Relaxed point defects in MgTi2O5 (Cmcm)

Each is one defect in a periodic cell, named by the atoms that it adds and removes. Nearby atoms may have rearranged, and its site needn't be the most stable one. Unless it was free, the lattice is the bulk crystal's, which may come from another functional.

Bi in place of one Mg atom (BiMg19O100Ti40, charge +3), loosely relaxed in r2SCAN:
160
Lattice="-5.593 4.8624 10.0147 -7.4574 0 -10.0147 -3.7287 -9.7247 10.0147" pbc="T T T"
O -7.457 0.411 -6.085
O -9.324 -1.845 -5.638
Ti -7.457 -1.441 -5.636
O -7.457 -3.047 -4.399
O -9.312 1.811 -4.361
Ti -9.345 -3.591 -4.339
Ti -7.455 1.281 -4.204
O -9.324 -5.332 -3.883
O -7.455 -0.483 -3.869
O -3.731 -0.48 -3.868
O -9.314 -2.759 -2.503
O -5.595 -2.773 -2.508
Mg -7.446 -1.92 -2.486
O -11.189 2.09 -2.498
O -9.328 -5.312 -1.167
O -11.176 -0.478 -1.134
O -7.451 -0.465 -1.123
O -3.729 -0.48 -1.14
Ti -5.593 -3.58 -0.673
Ti -9.32 -3.517 -0.679
Ti -11.16 1.264 -0.676
O -11.184 -3.054 -0.626
O -7.454 -3.047 -0.625
Ti -7.447 1.268 -0.62
O -9.313 1.801 -0.622
O -5.587 1.805 -0.615
Ti -9.241 -6.113 0.536
O -7.455 -6.677 0.639
O -9.319 -1.84 0.617
O -5.592 -1.827 0.626
O -1.866 -1.844 0.627
O -11.182 3.016 0.633
Ti -13.051 3.42 0.626
O -11.185 -6.684 0.656
Ti -11.184 -1.31 0.68
Ti -7.45 -1.314 0.682
Ti -3.738 -1.316 0.67
Ti -9.319 3.552 0.681
O -11.185 -9.313 1.075
O -9.288 -4.416 1.119
O -5.577 -4.409 1.134
O -11.185 0.439 1.134
O -7.457 0.445 1.149
O -3.718 0.442 1.123
Mg -7.395 -7.861 2.507
Bi -11.182 -7.844 2.503
O -9.282 -7.06 2.503
Mg -13.052 -2.979 2.5
Mg -9.314 -2.977 2.506
Mg -5.593 -2.962 2.5
Mg -1.887 -2.98 2.498
O -11.185 -2.134 2.502
O -7.458 -2.12 2.503
O -3.729 -2.117 2.501
Mg -11.165 1.877 2.506
Mg -7.464 1.894 2.514
Mg -3.789 1.858 2.502
O -13.05 2.733 2.503
O -9.322 2.741 2.507
O -5.605 2.738 2.507
O -13.081 -4.417 3.887
O -9.292 -4.415 3.89
O -5.578 -4.404 3.867
O -11.185 0.44 3.876
O -7.457 0.449 3.877
O -3.718 0.443 3.881
O -11.186 -6.683 4.35
Ti -5.567 -6.152 4.321
Ti -11.182 -1.307 4.328
Ti -7.45 -1.3 4.333
Ti -3.739 -1.313 4.332
Ti -9.319 3.547 4.34
O -7.454 -6.675 4.364
O -13.049 -1.838 4.389
O -9.319 -1.839 4.39
O -5.592 -1.826 4.379
O -11.184 3.014 4.378
O -7.461 3.039 4.384
Ti -13.13 -6.115 4.471
Ti -9.24 -6.113 4.471
O -9.329 -7.914 5.649
O -5.598 -7.922 5.622
O -11.187 -3.054 5.63
O -7.454 -3.052 5.641
O -3.731 -3.06 5.64
O -9.314 1.797 5.637
O -5.583 1.806 5.623
Ti -7.454 -8.464 5.687
Ti -5.596 -3.577 5.669
Ti -13.053 -3.52 5.682
Ti -9.319 -3.517 5.689
Ti -11.157 1.265 5.691
Ti -7.449 1.273 5.682
Ti -3.732 1.262 5.688
O -5.601 -5.329 6.123
O -11.178 -0.479 6.142
O -7.45 -0.473 6.14
O -3.727 -0.478 6.143
O -13.045 -5.314 6.174
O -9.325 -5.313 6.176
O -11.181 -7.611 7.534
O -7.458 -7.628 7.51
O -3.736 -7.61 7.486
Mg -13.063 -6.786 7.543
Mg -9.306 -6.778 7.548
Mg -5.612 -6.778 7.472
O -13.054 -2.754 7.503
O -9.327 -2.753 7.507
O -5.591 -2.754 7.515
Mg -14.913 -1.915 7.48
Mg -11.19 -1.911 7.521
Mg -7.459 -1.912 7.508
Mg -3.725 -1.916 7.506
O -7.446 2.093 7.513
Mg -9.318 2.932 7.51
Mg -5.589 2.936 7.487
O -5.589 -5.314 8.844
O -13.054 -5.336 8.887
O -9.318 -5.328 8.895
O -11.197 -0.47 8.886
O -7.459 -0.473 8.876
O -5.591 4.378 8.873
Ti -3.731 -8.446 9.21
Ti -7.462 -8.465 9.334
Ti -13.046 -3.594 9.341
Ti -9.329 -3.575 9.348
Ti -5.6 -3.518 9.328
Ti -7.48 1.271 9.33
O -5.586 -7.916 9.372
O -11.195 -3.059 9.387
O -7.463 -3.054 9.381
O -14.924 -3.05 9.364
O -9.324 1.801 9.383
O -5.589 1.815 9.41
Ti -5.673 -6.113 10.549
O -9.318 -1.823 10.635
O -5.591 -1.84 10.625
O -11.19 -6.683 10.653
O -7.46 -6.675 10.658
Ti -9.346 -6.153 10.695
Ti -11.159 -1.291 10.686
Ti -7.455 -1.302 10.685
O -13.067 -4.414 11.143
O -5.622 -4.416 11.13
O -7.451 0.445 11.142
O -9.336 -4.405 11.151
O -5.631 -7.063 12.517
Mg -9.314 -2.959 12.509
O -11.175 -2.118 12.514
O -7.449 -2.119 12.513
O -13.066 -4.421 13.898
O -9.336 -4.415 13.872
O -7.453 0.448 13.885
Ti -9.347 -6.17 14.346
Ti -7.454 -1.303 14.334
O -7.458 -6.679 14.38
O -9.317 -1.824 14.383
Ti -9.33 -3.586 15.641
O -7.465 -3.053 15.645
O -9.314 -5.328 16.141

Bi in place of one Mg atom (BiMg19O100Ti40, charge +1), loosely relaxed in r2SCAN:
160
Lattice="-5.593 4.8624 10.0147 -7.4574 0 -10.0147 -3.7287 -9.7247 10.0147" pbc="T T T"
O -7.745 0.329 -9.057
O -7.746 0.328 -5.967
O -9.343 -1.893 -5.604
Ti -7.481 -1.431 -5.601
O -7.459 -3.072 -4.365
Ti -9.347 -3.589 -4.324
O -9.313 1.827 -4.324
Ti -7.454 1.237 -4.21
O -9.343 -5.339 -3.877
O -3.716 -0.468 -3.881
O -7.351 -0.509 -3.787
O -5.584 -2.766 -2.502
O -9.32 -2.738 -2.505
Mg -7.44 -1.936 -2.455
O -11.18 2.09 -2.498
O -9.271 -5.291 -1.165
O -11.171 -0.463 -1.135
O -7.453 -0.453 -1.107
O -3.724 -0.465 -1.136
Ti -5.586 -3.574 -0.668
Ti -9.32 -3.529 -0.683
Ti -11.164 1.282 -0.675
O -11.184 -3.035 -0.635
O -7.449 -3.034 -0.622
Ti -7.447 1.291 -0.626
O -9.315 1.813 -0.61
O -5.585 1.812 -0.615
O -11.165 -6.637 0.538
O -7.434 -6.674 0.551
Ti -9.267 -6.092 0.602
O -1.885 -1.89 0.594
O -9.317 -1.801 0.625
O -5.587 -1.814 0.633
O -11.186 3.044 0.631
Ti -13.073 3.43 0.593
Ti -11.182 -1.292 0.676
Ti -7.451 -1.29 0.685
Ti -3.731 -1.302 0.666
Ti -9.322 3.571 0.683
O -9.323 -4.361 1.109
O -5.59 -4.404 1.133
O -11.193 0.457 1.136
O -3.695 0.453 1.128
O -7.446 0.463 1.159
Bi -11.09 -7.93 2.503
Mg -7.402 -7.805 2.506
O -9.127 -6.748 2.502
Mg -13.044 -2.965 2.502
Mg -5.588 -2.956 2.504
Mg -1.875 -2.984 2.502
Mg -9.319 -2.943 2.507
O -11.184 -2.112 2.506
O -7.454 -2.114 2.508
O -3.72 -2.112 2.503
Mg -11.188 1.906 2.506
Mg -7.456 1.918 2.514
Mg -3.728 1.9 2.501
O -13.061 2.737 2.503
O -5.579 2.738 2.503
O -9.325 2.751 2.506
O -13.042 -4.398 3.89
O -9.321 -4.359 3.903
O -5.597 -4.399 3.875
O -11.192 0.457 3.876
O -7.452 0.46 3.871
O -3.69 0.452 3.873
Ti -5.58 -6.149 4.343
Ti -11.182 -1.292 4.337
Ti -7.452 -1.288 4.338
Ti -3.73 -1.302 4.337
Ti -9.323 3.569 4.333
Ti -13.06 -6.124 4.417
Ti -9.266 -6.09 4.405
O -13.046 -1.818 4.386
O -9.318 -1.799 4.392
O -5.586 -1.813 4.378
O -11.188 3.042 4.378
O -7.454 3.052 4.371
O -7.433 -6.673 4.453
O -11.164 -6.632 4.465
O -9.344 -7.938 5.617
O -5.589 -7.928 5.632
O -11.186 -3.037 5.649
O -7.451 -3.029 5.64
O -9.318 1.812 5.627
O -5.582 1.804 5.621
Ti -7.461 -8.436 5.686
Ti -5.594 -3.569 5.677
Ti -13.053 -3.54 5.685
Ti -9.316 -3.527 5.7
O -3.739 -3.063 5.655
Ti -11.165 1.282 5.688
Ti -7.452 1.292 5.669
Ti -3.706 1.286 5.679
O -5.572 -5.32 6.141
O -11.176 -0.463 6.147
O -7.445 -0.454 6.139
O -3.717 -0.466 6.136
O -13.07 -5.3 6.174
O -9.268 -5.292 6.175
O -11.181 -7.607 7.543
O -7.473 -7.618 7.498
O -3.726 -7.613 7.481
Mg -13.056 -6.769 7.533
Mg -9.316 -6.767 7.525
Mg -5.604 -6.774 7.489
O -13.058 -2.74 7.516
O -9.319 -2.733 7.518
O -5.594 -2.735 7.512
Mg -14.917 -1.908 7.505
Mg -11.187 -1.907 7.519
Mg -7.456 -1.903 7.507
Mg -3.729 -1.903 7.507
O -7.455 2.102 7.502
Mg -5.581 2.911 7.459
Mg -9.318 2.951 7.505
O -5.612 -5.3 8.846
O -5.491 4.348 8.791
O -13.035 -5.327 8.896
O -9.32 -5.325 8.888
O -11.169 -0.46 8.877
O -7.469 -0.477 8.877
Ti -3.73 -8.493 9.214
Ti -7.444 -8.436 9.339
O -5.591 -7.902 9.323
Ti -13.052 -3.57 9.338
Ti -9.322 -3.571 9.347
Ti -5.596 -3.538 9.331
Ti -7.481 1.273 9.324
O -14.935 -3.077 9.396
O -11.182 -3.064 9.378
O -7.457 -3.051 9.386
O -9.328 1.803 9.371
O -5.595 1.789 9.376
O -7.443 -6.679 10.631
Ti -5.603 -6.122 10.601
O -9.321 -1.827 10.641
O -5.589 -1.819 10.636
O -11.182 -6.671 10.659
Ti -9.315 -6.159 10.687
Ti -11.17 -1.29 10.672
Ti -7.456 -1.308 10.686
O -9.316 -4.408 11.148
O -5.584 -4.398 11.132
O -7.46 0.438 11.143
O -13.086 -4.393 11.155
O -5.607 -6.939 12.517
Mg -9.321 -2.953 12.508
O -11.186 -2.1 12.515
O -7.45 -2.127 12.515
O -13.091 -4.397 13.883
O -9.318 -4.411 13.865
O -7.46 0.438 13.89
Ti -9.317 -6.165 14.34
Ti -7.457 -1.31 14.343
O -7.443 -6.683 14.401
O -9.322 -1.829 14.382
O -7.458 -3.052 15.644
Ti -9.325 -3.583 15.652
O -9.319 -5.33 16.129

Bi in place of one Mg atom (BiMg19O100Ti40, charge +2, atomic moments summing to 0.9 μB), loosely relaxed in r2SCAN:
160
Lattice="-5.593 4.8624 10.0147 -7.4574 0 -10.0147 -3.7287 -9.7247 10.0147" pbc="T T T"
O -7.456 0.362 -6.025
O -9.326 -1.857 -5.628
Ti -7.455 -1.445 -5.62
O -7.456 -3.07 -4.378
O -9.311 1.801 -4.356
Ti -9.344 -3.593 -4.335
Ti -7.454 1.254 -4.2
O -9.336 -5.336 -3.882
O -3.723 -0.479 -3.872
O -7.453 -0.504 -3.821
O -9.318 -2.759 -2.503
O -5.588 -2.774 -2.502
Mg -7.445 -1.937 -2.467
O -11.183 2.088 -2.501
O -9.302 -5.305 -1.171
O -11.169 -0.48 -1.136
O -7.45 -0.467 -1.112
O -3.734 -0.478 -1.136
Ti -5.589 -3.58 -0.668
Ti -9.32 -3.526 -0.678
Ti -11.159 1.264 -0.68
O -11.185 -3.053 -0.63
O -7.452 -3.047 -0.622
Ti -7.447 1.272 -0.622
O -9.311 1.798 -0.622
O -5.589 1.803 -0.616
O -11.185 -6.658 0.567
O -7.454 -6.682 0.607
Ti -9.265 -6.113 0.554
O -1.868 -1.854 0.619
O -9.318 -1.833 0.621
O -5.588 -1.824 0.633
O -11.177 3.005 0.622
Ti -13.048 3.417 0.611
Ti -11.184 -1.311 0.677
Ti -7.449 -1.31 0.686
Ti -3.731 -1.31 0.671
Ti -9.319 3.555 0.679
O -11.176 -9.362 1.016
O -9.305 -4.404 1.115
O -5.584 -4.411 1.135
O -11.185 0.437 1.133
O -3.701 0.448 1.129
O -7.454 0.447 1.155
Bi -11.186 -7.859 2.505
Mg -7.414 -7.839 2.507
O -9.245 -6.94 2.503
Mg -13.051 -2.974 2.501
Mg -9.316 -2.973 2.506
Mg -5.589 -2.962 2.501
Mg -1.876 -2.98 2.499
O -11.185 -2.133 2.503
O -7.457 -2.125 2.506
O -3.723 -2.118 2.502
Mg -11.171 1.877 2.506
Mg -7.46 1.901 2.514
Mg -3.77 1.883 2.501
O -13.048 2.721 2.503
O -9.324 2.742 2.507
O -5.594 2.74 2.504
O -13.066 -4.403 3.894
O -9.304 -4.402 3.896
O -5.588 -4.406 3.869
O -11.184 0.437 3.878
O -7.456 0.448 3.874
O -3.7 0.447 3.873
Ti -5.578 -6.156 4.328
Ti -11.182 -1.309 4.332
Ti -7.45 -1.301 4.334
Ti -3.731 -1.309 4.331
Ti -9.319 3.551 4.34
O -11.185 -6.655 4.439
O -7.452 -6.679 4.395
O -13.05 -1.829 4.39
O -9.318 -1.831 4.388
O -5.587 -1.823 4.376
O -11.178 3.004 4.389
O -7.459 3.039 4.379
Ti -13.105 -6.114 4.453
Ti -9.263 -6.112 4.454
O -5.596 -7.924 5.624
O -11.186 -3.055 5.635
O -3.733 -3.062 5.641
O -7.452 -3.047 5.639
O -9.313 1.796 5.637
O -5.587 1.8 5.626
Ti -7.458 -8.456 5.686
O -9.328 -7.923 5.657
Ti -5.595 -3.576 5.669
Ti -13.055 -3.527 5.687
Ti -9.318 -3.525 5.692
Ti -11.157 1.265 5.694
Ti -7.45 1.274 5.678
Ti -3.724 1.269 5.683
O -5.59 -5.327 6.128
O -11.171 -0.481 6.144
O -7.45 -0.472 6.138
O -3.729 -0.478 6.137
O -13.073 -5.307 6.179
O -9.298 -5.306 6.181
O -11.181 -7.612 7.542
O -7.457 -7.626 7.511
O -3.735 -7.611 7.478
Mg -13.058 -6.783 7.538
Mg -9.308 -6.779 7.541
Mg -5.607 -6.778 7.479
O -13.052 -2.747 7.506
O -9.324 -2.748 7.511
O -5.592 -2.747 7.51
Mg -14.915 -1.915 7.487
Mg -11.188 -1.913 7.522
Mg -7.458 -1.912 7.507
Mg -3.726 -1.915 7.504
O -7.453 2.09 7.51
Mg -9.318 2.937 7.51
Mg -5.589 2.918 7.47
O -5.615 -5.307 8.839
O -5.594 4.356 8.826
O -13.045 -5.336 8.89
O -9.328 -5.327 8.89
O -11.188 -0.469 8.884
O -7.468 -0.475 8.876
Ti -3.731 -8.473 9.206
Ti -7.457 -8.456 9.335
Ti -13.051 -3.588 9.341
Ti -9.329 -3.574 9.348
Ti -5.601 -3.525 9.325
Ti -7.479 1.27 9.328
O -5.585 -7.926 9.365
O -14.923 -3.061 9.355
O -11.191 -3.061 9.384
O -7.463 -3.051 9.381
O -9.325 1.801 9.385
O -5.589 1.792 9.389
O -7.461 -6.677 10.624
Ti -5.649 -6.112 10.566
O -9.323 -1.826 10.639
O -5.593 -1.83 10.626
O -11.188 -6.683 10.655
Ti -9.335 -6.156 10.687
Ti -11.17 -1.296 10.682
Ti -7.458 -1.305 10.684
O -13.079 -4.411 11.148
O -9.326 -4.407 11.149
O -5.607 -4.402 11.123
O -7.455 0.442 11.142
O -5.669 -6.939 12.517
Mg -9.32 -2.958 12.508
O -11.186 -2.117 12.514
O -7.451 -2.124 12.513
O -13.079 -4.417 13.893
O -9.328 -4.416 13.867
O -7.455 0.444 13.886
Ti -9.336 -6.169 14.347
Ti -7.457 -1.307 14.336
O -7.46 -6.683 14.411
O -9.322 -1.826 14.379
Ti -9.329 -3.584 15.643
O -7.465 -3.051 15.642
O -9.321 -5.329 16.135

Bi in place of one Mg atom (BiMg9O50Ti20, charge +3), loosely relaxed in HSE06:
80
Lattice="0 -9.7247 0 0 0 10.0147 -9.3217 -4.8624 0" pbc="T T T"
Ti -7.372 -10.962 0.544
Ti -1.941 -6.1 0.546
O -5.59 -11.52 0.637
O -7.459 -6.702 0.611
O -3.727 -6.656 0.637
Ti -9.317 -6.281 0.641
O -1.86 -1.838 0.61
O -9.319 -11.542 0.667
Ti -3.717 -11.003 0.68
Ti -5.595 -6.142 0.68
O -9.321 -14.16 1.099
O -7.43 -9.275 1.109
O -3.705 -9.269 1.116
O -5.617 -4.408 1.115
O -1.896 -4.411 1.108
Bi -9.316 -12.684 2.502
O -7.426 -11.909 2.504
Mg -3.785 -7.856 2.503
Mg -7.432 -7.85 2.501
O -9.321 -6.968 2.502
O -5.604 -6.952 2.501
O -1.889 -7.047 2.5
Mg -5.53 -2.995 2.501
Mg -1.887 -2.987 2.502
O -3.713 -2.089 2.502
O -7.427 -9.275 3.895
O -3.703 -9.27 3.888
O -0.004 -9.297 3.905
O -5.616 -4.407 3.887
O -1.893 -4.412 3.895
Ti -3.717 -11.004 4.324
O 0 -6.68 4.336
Ti -5.594 -6.141 4.323
O -5.59 -11.519 4.367
O -7.458 -6.7 4.391
O -3.726 -6.657 4.364
Ti -9.316 -6.281 4.363
O -1.86 -1.839 4.395
Ti -7.372 -10.965 4.456
Ti -1.941 -6.099 4.46
O -7.469 -12.762 5.64
O -9.319 -7.874 5.605
O -5.584 -7.906 5.626
O -1.852 -7.899 5.645
O -3.736 -3.046 5.625
Ti -3.723 -8.453 5.694
Ti -7.425 -8.387 5.684
Ti -5.602 -3.591 5.694
Ti -1.901 -3.521 5.686
Ti -0.002 -8.434 5.757
O -3.727 -10.183 6.129
O -9.318 -5.311 6.118
O -5.59 -5.32 6.129
O -7.458 -10.159 6.153
O -1.86 -5.296 6.155
O -9.32 -12.462 7.509
O -5.594 -12.495 7.508
Mg -7.429 -11.625 7.508
Mg -3.749 -11.617 7.51
O -7.459 -7.619 7.51
O -3.728 -7.632 7.51
Mg -9.321 -6.751 7.509
Mg -5.573 -6.756 7.508
Mg -1.892 -6.763 7.509
O -1.861 -2.754 7.508
O -7.455 -10.159 8.864
O -3.728 -10.182 8.889
O -5.591 -5.321 8.889
O -1.856 -5.296 8.864
O 0.001 -0.449 8.901
Ti -3.724 -8.452 9.323
Ti -7.425 -8.385 9.332
Ti -0.002 -8.434 9.26
Ti -5.603 -3.591 9.323
Ti -1.901 -3.523 9.333
O -7.468 -12.761 9.376
O -9.321 -7.873 9.413
O -5.584 -7.906 9.393
O -1.851 -7.899 9.376
O -3.736 -3.045 9.391

Bi in place of one Mg atom (BiMg9O50Ti20, charge +2, atomic moments summing to 0.9 μB), loosely relaxed in HSE06:
80
Lattice="0 -9.7247 0 0 0 10.0147 -9.3217 -4.8624 0" pbc="T T T"
O -5.587 -11.524 0.604
Ti -7.395 -10.962 0.56
O -7.454 -6.706 0.6
O -3.736 -6.659 0.601
O 0 -6.646 0.576
Ti -9.319 -6.286 0.623
Ti -1.922 -6.1 0.561
O -1.868 -1.839 0.604
Ti -3.724 -11.001 0.669
Ti -5.592 -6.14 0.668
O -9.307 -14.213 1.041
O -7.439 -9.265 1.103
O -3.709 -9.265 1.118
O -5.616 -4.404 1.117
O -1.889 -4.401 1.102
O -7.382 -11.791 2.502
Mg -7.437 -7.84 2.499
Mg -3.779 -7.834 2.501
Bi 0 -7.832 2.502
O -5.6 -6.947 2.499
O -1.941 -6.927 2.497
Mg -5.542 -2.972 2.499
Mg -1.885 -2.977 2.5
O -3.721 -2.084 2.501
O 0 -2.121 2.5
O -7.436 -9.264 3.897
O -3.708 -9.265 3.882
O -5.616 -4.403 3.881
O -1.887 -4.402 3.896
O -0.006 -9.351 3.958
Ti -3.724 -11.002 4.331
Ti -5.592 -6.139 4.33
O -5.587 -11.522 4.398
Ti -7.395 -10.964 4.438
O -7.453 -6.703 4.396
O -3.735 -6.661 4.396
O -0.001 -6.644 4.423
Ti -9.318 -6.286 4.376
Ti -1.921 -6.1 4.439
O -1.868 -1.841 4.399
O -7.469 -12.774 5.638
O -5.584 -7.907 5.633
O -1.855 -7.913 5.642
O -3.74 -3.045 5.628
O 0 -3.035 5.627
Ti -7.424 -8.396 5.687
Ti -3.722 -8.442 5.688
Ti -5.607 -3.579 5.689
Ti -1.906 -3.529 5.688
Ti -0.004 -8.464 5.757
O -3.724 -10.177 6.129
O -5.596 -5.314 6.128
O -7.431 -10.157 6.157
O -9.318 -5.335 6.156
O -1.891 -5.294 6.155
O -5.596 -12.488 7.505
Mg -7.439 -11.626 7.507
Mg -3.751 -11.613 7.508
O -7.451 -7.615 7.508
O -3.726 -7.625 7.508
O -0.001 -7.603 7.507
Mg -5.574 -6.752 7.506
Mg -1.885 -6.764 7.506
O -1.875 -2.753 7.506
Mg -0.002 -1.924 7.506
O -7.429 -10.156 8.858
O -3.726 -10.177 8.887
O -5.6 -5.315 8.885
O -1.89 -5.294 8.857
O -0.009 -0.473 8.858
Ti -0.005 -8.464 9.254
Ti -7.425 -8.392 9.324
Ti -3.723 -8.441 9.325
Ti -5.609 -3.58 9.325
Ti -1.907 -3.532 9.326
O -7.468 -12.774 9.37
O -5.584 -7.907 9.382
O -1.854 -7.913 9.376
O -3.74 -3.043 9.384
O -0.002 -3.035 9.385

Bi in place of one Mg atom (BiMg9O50Ti20, charge +1), loosely relaxed in HSE06:
80
Lattice="0 -9.7247 0 0 0 10.0147 -9.3217 -4.8624 0" pbc="T T T"
O -5.556 -11.532 0.549
O -9.294 -11.499 0.553
Ti -7.39 -10.957 0.616
O -7.451 -6.669 0.619
O -3.715 -6.674 0.622
Ti -1.873 -6.13 0.601
O -1.875 -1.893 0.581
Ti -0.014 -1.426 0.603
Ti -3.714 -11.011 0.655
Ti -5.578 -6.149 0.675
O -0.284 -9.402 0.979
O -3.705 -9.276 1.119
O -7.449 -9.235 1.101
O -5.611 -4.402 1.128
O -1.863 -4.422 1.11
Bi -9.235 -12.783 2.502
O -7.25 -11.613 2.503
Mg -7.443 -7.813 2.503
Mg -3.736 -7.831 2.503
O -5.583 -6.955 2.503
O -1.876 -6.946 2.503
Mg -5.52 -2.952 2.503
Mg -1.871 -2.988 2.503
O -3.71 -2.086 2.503
O 0 -2.119 2.503
O -3.706 -9.276 3.886
O -7.453 -9.235 3.905
O -5.612 -4.402 3.878
O -1.863 -4.422 3.896
O -0.285 -9.401 4.027
Ti -5.578 -6.149 4.331
Ti -7.391 -10.956 4.391
Ti -3.715 -11.011 4.352
O -7.451 -6.67 4.386
O -3.715 -6.674 4.384
Ti -1.874 -6.131 4.405
O -1.875 -1.893 4.425
Ti -0.014 -1.425 4.404
O -9.293 -11.499 4.453
O -5.556 -11.532 4.457
O -7.475 -12.804 5.6
O -5.573 -7.9 5.614
Ti -7.409 -8.406 5.692
Ti -3.708 -8.436 5.688
O -9.311 -7.919 5.653
O -1.858 -7.908 5.679
Ti -5.602 -3.576 5.689
Ti -1.897 -3.56 5.702
O -3.735 -3.07 5.665
Ti -9.32 -13.357 5.762
O -3.691 -10.177 6.138
O -5.576 -5.317 6.125
O -7.384 -10.156 6.152
O -9.212 -5.357 6.192
O -1.887 -5.312 6.152
O -9.313 -12.478 7.51
O -5.622 -12.488 7.51
Mg -7.449 -11.616 7.511
Mg -3.746 -11.626 7.51
O -7.421 -7.621 7.51
O -3.741 -7.626 7.51
Mg -9.296 -6.822 7.511
Mg -1.881 -6.772 7.51
Mg -5.569 -6.748 7.51
O -1.862 -2.755 7.51
O -9.215 -5.357 8.828
O -7.388 -10.156 8.869
O -3.693 -10.177 8.883
O -5.577 -5.318 8.895
O -1.888 -5.312 8.869
Ti 0.001 -8.494 9.258
Ti -7.411 -8.406 9.328
Ti -3.709 -8.436 9.332
O -1.858 -7.908 9.341
Ti -5.603 -3.576 9.331
Ti -1.898 -3.56 9.319
O -7.476 -12.804 9.421
O -9.311 -7.919 9.368
O -5.573 -7.9 9.406
O -3.735 -3.07 9.356

Ta in place of one Ti atom (Mg20O100TaTi39, charge +1), loosely relaxed in r2SCAN:
160
Lattice="-5.593 4.8624 10.0147 -7.4574 0 -10.0147 -3.7287 -9.7247 10.0147" pbc="T T T"
O -7.46 0.425 -6.148
Ti -7.459 -1.374 -5.714
O -9.323 -1.818 -5.636
O -7.46 -3.048 -4.397
O -9.34 1.805 -4.369
Ti -9.332 -3.576 -4.331
Ta -7.456 1.311 -4.33
O -9.321 -5.325 -3.871
O -7.456 -0.495 -3.855
O -3.712 -0.459 -3.864
O -9.322 -2.755 -2.502
O -5.595 -2.756 -2.502
Mg -7.458 -1.933 -2.484
O -11.193 2.113 -2.509
O -9.321 -5.322 -1.131
O -11.18 -0.459 -1.136
O -3.731 -0.457 -1.131
O -7.454 -0.448 -1.131
Ti -9.326 -3.568 -0.668
Ti -5.59 -3.572 -0.665
Ti -11.185 1.289 -0.669
O -11.187 -3.047 -0.626
O -7.457 -3.044 -0.621
Ti -7.456 1.286 -0.61
O -9.312 1.82 -0.637
O -5.599 1.82 -0.635
O -11.186 -6.684 0.635
O -7.46 -6.679 0.638
O -9.317 -1.817 0.626
O -5.593 -1.815 0.629
O -1.862 -1.818 0.633
O -11.185 3.04 0.633
Ti -9.321 -6.156 0.666
Ti -11.183 -1.299 0.669
Ti -7.454 -1.308 0.672
Ti -3.726 -1.295 0.672
Ti -13.049 3.564 0.654
Ti -9.322 3.572 0.68
O -11.185 -9.278 1.133
O -9.325 -4.406 1.135
O -5.593 -4.404 1.138
O -11.178 0.455 1.13
O -7.456 0.458 1.147
O -3.729 0.458 1.136
Mg -11.186 -7.826 2.486
Mg -7.451 -7.817 2.509
O -9.325 -6.977 2.517
Mg -5.595 -2.955 2.504
Mg -1.88 -2.969 2.499
Mg -13.048 -2.947 2.496
Mg -9.321 -2.949 2.498
O -11.183 -2.113 2.502
O -7.458 -2.111 2.501
O -3.732 -2.112 2.508
Mg -11.172 1.892 2.5
Mg -7.455 1.91 2.518
Mg -3.731 1.903 2.506
O -13.05 2.723 2.509
O -9.321 2.749 2.513
O -5.592 2.749 2.512
O -13.057 -4.399 3.864
O -9.31 -4.4 3.864
O -5.587 -4.401 3.875
O -11.182 0.454 3.879
O -7.464 0.457 3.881
O -3.733 0.459 3.882
Ti -13.08 -6.134 4.315
Ti -9.286 -6.135 4.315
Ti -5.576 -6.148 4.334
Ti -11.183 -1.3 4.333
Ti -7.46 -1.296 4.338
Ti -3.736 -1.299 4.334
Ti -9.32 3.568 4.337
O -11.186 -6.711 4.398
O -7.451 -6.673 4.389
O -13.045 -1.824 4.386
O -9.321 -1.824 4.384
O -5.595 -1.815 4.383
O -11.189 3.046 4.379
O -7.462 3.052 4.385
O -9.301 -7.918 5.644
O -5.579 -7.913 5.637
O -11.183 -3.051 5.636
O -7.46 -3.05 5.637
O -3.731 -3.045 5.633
O -9.328 1.819 5.634
O -5.605 1.811 5.635
Ti -7.407 -8.439 5.689
Ti -13.043 -3.564 5.69
Ti -9.322 -3.564 5.69
Ti -5.597 -3.569 5.685
Ti -11.186 1.286 5.685
Ti -7.475 1.288 5.686
Ti -3.777 1.283 5.685
O -13.04 -5.328 6.131
O -9.327 -5.327 6.132
O -5.59 -5.322 6.141
O -11.182 -0.463 6.144
O -7.465 -0.462 6.144
O -3.746 -0.461 6.147
O -11.184 -7.582 7.503
O -7.448 -7.61 7.509
O -3.723 -7.616 7.514
Mg -5.582 -6.766 7.515
Mg -13.086 -6.739 7.535
Mg -9.285 -6.737 7.537
O -13.048 -2.753 7.514
O -9.323 -2.753 7.514
O -5.593 -2.752 7.514
Mg -14.912 -1.909 7.515
Mg -11.185 -1.908 7.518
Mg -7.457 -1.91 7.515
Mg -3.73 -1.913 7.515
O -7.463 2.109 7.512
Mg -9.325 2.951 7.519
Mg -5.603 2.954 7.513
O -13.052 -5.313 8.893
O -9.32 -5.312 8.894
O -5.594 -5.321 8.884
O -11.186 -0.459 8.886
O -7.459 -0.46 8.881
O -5.591 4.401 8.878
Ti -3.728 -8.432 9.345
Ti -5.595 -3.566 9.346
Ti -7.46 1.289 9.344
Ti -7.456 -8.433 9.351
O -5.592 -7.911 9.388
Ti -13.051 -3.56 9.356
Ti -9.323 -3.559 9.356
O -14.914 -3.045 9.392
O -11.187 -3.043 9.396
O -7.458 -3.045 9.392
O -9.321 1.816 9.392
O -5.59 1.813 9.387
O -7.456 -6.68 10.648
O -9.322 -1.816 10.646
O -5.59 -1.816 10.641
O -11.186 -6.681 10.656
Ti -9.318 -6.151 10.696
Ti -5.592 -6.154 10.68
Ti -11.185 -1.294 10.692
Ti -7.455 -1.296 10.686
O -7.459 0.456 11.147
O -13.052 -4.404 11.16
O -9.321 -4.403 11.16
O -5.592 -4.407 11.15
O -5.589 -6.976 12.529
Mg -9.317 -2.951 12.523
O -11.182 -2.112 12.526
O -7.453 -2.112 12.52
O -13.049 -4.4 13.9
O -9.322 -4.402 13.891
O -7.459 0.456 13.893
Ti -7.449 -1.297 14.348
O -7.46 -6.674 14.401
Ti -9.33 -6.149 14.35
O -9.314 -1.817 14.401
Ti -9.302 -3.572 15.699
O -7.447 -3.051 15.652
O -9.314 -5.325 16.157
